Relaxed structures: KFeO2

In KFeO2, one Fe atom in 8 was replaced by Mn, Co or Pb. All runs used one cell of 32 atoms, in which the atoms and the lattice relaxed.

Mn substituting for Fe in KFeO2 (I-42d), 1 in 8, spin-polarized, relaxed in HSE06:
{"group": "I-4", "cell": {"a": 8.05, "c": 15.514}, "sites": [["Fe", "2a", 0, 0, 0], ["Fe", "2c", 0, 0.5, 0.25], ["Fe", "2d", 0, 0.5, 0.75], ["Fe", "8g", 0.2465, 0.7473, 0.1218], ["K", "4e", 0, 0, 0.2343], ["K", "4f", 0, 0.5, 0.01], ["K", "8g", 0.2344, 0.2497, 0.6216], ["Mn", "2b", 0, 0, 0.5], ["O", "8g", 0.0513, 0.8159, 0.0676], ["O", "8g", 0.0586, 0.3115, 0.3145], ["O", "8g", 0.0708, 0.318, 0.814], ["O", "8g", 0.0818, 0.8029, 0.5448]]}

Mn substituting for Fe in KFeO2 (I-42d), 1 in 8, spin-polarized, relaxed in PBEsol:
{"group": "I-4", "cell": {"a": 7.969, "c": 15.152}, "sites": [["Fe", "2a", 0, 0, 0], ["Fe", "2c", 0, 0.5, 0.25], ["Fe", "2d", 0, 0.5, 0.75], ["Fe", "8g", 0.2464, 0.7478, 0.1221], ["K", "4e", 0, 0, 0.2362], ["K", "4f", 0, 0.5, 0.0104], ["K", "8g", 0.2351, 0.2506, 0.6229], ["Mn", "2b", 0, 0, 0.5], ["O", "8g", 0.0515, 0.8154, 0.0673], ["O", "8g", 0.0581, 0.3119, 0.3147], ["O", "8g", 0.0701, 0.3174, 0.8136], ["O", "8g", 0.0777, 0.805, 0.5465]]}

Mn substituting for Fe in KFeO2 (I-42d), 1 in 8, spin-polarized, relaxed in r2SCAN:
{"group": "I-4", "cell": {"a": 8.048, "c": 15.201}, "sites": [["Fe", "2a", 0, 0, 0], ["Fe", "2c", 0, 0.5, 0.25], ["Fe", "2d", 0, 0.5, 0.75], ["Fe", "8g", 0.2463, 0.7473, 0.1217], ["K", "4e", 0, 0, 0.2358], ["K", "4f", 0, 0.5, 0.0098], ["K", "8g", 0.2346, 0.2506, 0.6228], ["Mn", "2b", 0, 0, 0.5], ["O", "8g", 0.0501, 0.8149, 0.0677], ["O", "8g", 0.0576, 0.3106, 0.3145], ["O", "8g", 0.07, 0.3169, 0.8138], ["O", "8g", 0.0794, 0.8024, 0.5448]]}

Mn substituting for Fe in KFeO2 (I-42d), 1 in 8, spin-polarized, relaxed in r2SCAN+rVV10:
{"group": "I-4", "cell": {"a": 8.037, "c": 14.952}, "sites": [["Fe", "2a", 0, 0, 0], ["Fe", "2c", 0, 0.5, 0.25], ["Fe", "2d", 0, 0.5, 0.75], ["Fe", "8g", 0.246, 0.7474, 0.1216], ["K", "4e", 0, 0, 0.2371], ["K", "4f", 0, 0.5, 0.0088], ["K", "8g", 0.2352, 0.2506, 0.6236], ["Mn", "2b", 0, 0, 0.5], ["O", "8g", 0.0485, 0.8132, 0.0678], ["O", "8g", 0.0567, 0.309, 0.3142], ["O", "8g", 0.0681, 0.3151, 0.8139], ["O", "8g", 0.078, 0.8012, 0.5445]]}

Co substituting for Fe in KFeO2 (I-42d), 1 in 8, spin-polarized, relaxed in HSE06:
{"group": "I-4", "cell": {"a": 7.981, "c": 15.887}, "sites": [["Co", "2b", 0, 0, 0.5], ["Fe", "2a", 0, 0, 0], ["Fe", "2c", 0, 0.5, 0.25], ["Fe", "2d", 0, 0.5, 0.75], ["Fe", "8g", 0.2485, 0.7486, 0.1241], ["K", "4e", 0, 0, 0.2412], ["K", "4f", 0, 0.5, 0.0043], ["K", "8g", 0.2408, 0.2475, 0.6218], ["O", "8g", 0.0577, 0.8141, 0.0648], ["O", "8g", 0.0607, 0.3119, 0.3131], ["O", "8g", 0.0657, 0.3154, 0.8136], ["O", "8g", 0.0723, 0.8097, 0.5552]]}

Co substituting for Fe in KFeO2 (I-42d), 1 in 8, spin-polarized, relaxed in PBEsol:
{"group": "I-4", "cell": {"a": 7.905, "c": 15.479}, "sites": [["Co", "2b", 0, 0, 0.5], ["Fe", "2a", 0, 0, 0], ["Fe", "2c", 0, 0.5, 0.25], ["Fe", "2d", 0, 0.5, 0.75], ["Fe", "8g", 0.2479, 0.7489, 0.1238], ["K", "4e", 0, 0, 0.2385], ["K", "4f", 0, 0.5, 0.0086], ["K", "8g", 0.2354, 0.2474, 0.6212], ["O", "8g", 0.0551, 0.8151, 0.0663], ["O", "8g", 0.0603, 0.3118, 0.3136], ["O", "8g", 0.0665, 0.3155, 0.8133], ["O", "8g", 0.0777, 0.8065, 0.552]]}

Co substituting for Fe in KFeO2 (I-42d), 1 in 8, spin-polarized, relaxed in r2SCAN:
{"group": "I-4", "cell": {"a": 7.995, "c": 15.482}, "sites": [["Co", "2b", 0, 0, 0.5], ["Fe", "2a", 0, 0, 0], ["Fe", "2c", 0, 0.5, 0.25], ["Fe", "2d", 0, 0.5, 0.75], ["Fe", "8g", 0.2479, 0.7487, 0.1239], ["K", "4e", 0, 0, 0.2404], ["K", "4f", 0, 0.5, 0.0059], ["K", "8g", 0.2384, 0.2477, 0.6216], ["O", "8g", 0.055, 0.8136, 0.0657], ["O", "8g", 0.0595, 0.3108, 0.3133], ["O", "8g", 0.0651, 0.3145, 0.8135], ["O", "8g", 0.0747, 0.8072, 0.553]]}

Co substituting for Fe in KFeO2 (I-42d), 1 in 8, spin-polarized, relaxed in r2SCAN+rVV10:
{"group": "I-4", "cell": {"a": 7.991, "c": 15.195}, "sites": [["Co", "2b", 0, 0, 0.5], ["Fe", "2a", 0, 0, 0], ["Fe", "2c", 0, 0.5, 0.25], ["Fe", "2d", 0, 0.5, 0.75], ["Fe", "8g", 0.2477, 0.7489, 0.1239], ["K", "4e", 0, 0, 0.2416], ["K", "4f", 0, 0.5, 0.0054], ["K", "8g", 0.2389, 0.2479, 0.622], ["O", "8g", 0.0535, 0.812, 0.0657], ["O", "8g", 0.0583, 0.3092, 0.3131], ["O", "8g", 0.0633, 0.3128, 0.8135], ["O", "8g", 0.0733, 0.8057, 0.5527]]}

Pb substituting for Fe in KFeO2 (I-42d), 1 in 8, spin-polarized, relaxed in HSE06:
{"group": "I-4", "cell": {"a": 7.986, "c": 16.697}, "sites": [["Fe", "2a", 0, 0, 0], ["Fe", "2c", 0, 0.5, 0.25], ["Fe", "2d", 0, 0.5, 0.75], ["Fe", "8g", 0.2362, 0.2469, 0.8693], ["K", "4e", 0, 0, 0.2705], ["K", "4f", 0, 0.5, 0.0075], ["K", "8g", 0.232, 0.2373, 0.1356], ["O", "8g", 0.0521, 0.7855, 0.5774], ["O", "8g", 0.0581, 0.3018, 0.8031], ["O", "8g", 0.0717, 0.3205, 0.3131], ["O", "8g", 0.072, 0.8204, 0.0625], ["Pb", "2b", 0, 0, 0.5]]}

Pb substituting for Fe in KFeO2 (I-42d), 1 in 8, spin-polarized, relaxed in PBEsol:
{"group": "I-4", "cell": {"a": 7.876, "c": 16.589}, "sites": [["Fe", "2a", 0, 0, 0], ["Fe", "2c", 0, 0.5, 0.25], ["Fe", "2d", 0, 0.5, 0.75], ["Fe", "8g", 0.2335, 0.2471, 0.868], ["K", "4e", 0, 0, 0.2758], ["K", "4f", 0, 0.5, 0.0079], ["K", "8g", 0.227, 0.2345, 0.1378], ["O", "8g", 0.0494, 0.7797, 0.5813], ["O", "8g", 0.0592, 0.2994, 0.8003], ["O", "8g", 0.0738, 0.3227, 0.3135], ["O", "8g", 0.0752, 0.8228, 0.0626], ["Pb", "2b", 0, 0, 0.5]]}

Pb substituting for Fe in KFeO2 (I-42d), 1 in 8, spin-polarized, relaxed in r2SCAN:
{"group": "I-4", "cell": {"a": 7.991, "c": 16.382}, "sites": [["Fe", "2a", 0, 0, 0], ["Fe", "2c", 0, 0.5, 0.25], ["Fe", "2d", 0, 0.5, 0.75], ["Fe", "8g", 0.2357, 0.2469, 0.8688], ["K", "4e", 0, 0, 0.2712], ["K", "4f", 0, 0.5, 0.0108], ["K", "8g", 0.2324, 0.2361, 0.1361], ["O", "8g", 0.0514, 0.7813, 0.5784], ["O", "8g", 0.0589, 0.2997, 0.8011], ["O", "8g", 0.0699, 0.32, 0.3139], ["O", "8g", 0.0714, 0.8203, 0.0628], ["Pb", "2b", 0, 0, 0.5]]}

Pb substituting for Fe in KFeO2 (I-42d), 1 in 8, spin-polarized, relaxed in r2SCAN+rVV10:
{"group": "I-4", "cell": {"a": 7.996, "c": 16.025}, "sites": [["Fe", "2a", 0, 0, 0], ["Fe", "2c", 0, 0.5, 0.25], ["Fe", "2d", 0, 0.5, 0.75], ["Fe", "8g", 0.2365, 0.2466, 0.8687], ["K", "4e", 0, 0, 0.2691], ["K", "4f", 0, 0.5, 0.0135], ["K", "8g", 0.2354, 0.2359, 0.135], ["O", "8g", 0.0517, 0.7786, 0.5771], ["O", "8g", 0.0589, 0.2982, 0.8003], ["O", "8g", 0.0663, 0.3178, 0.3146], ["O", "8g", 0.0683, 0.8187, 0.0633], ["Pb", "2b", 0, 0, 0.5]]}
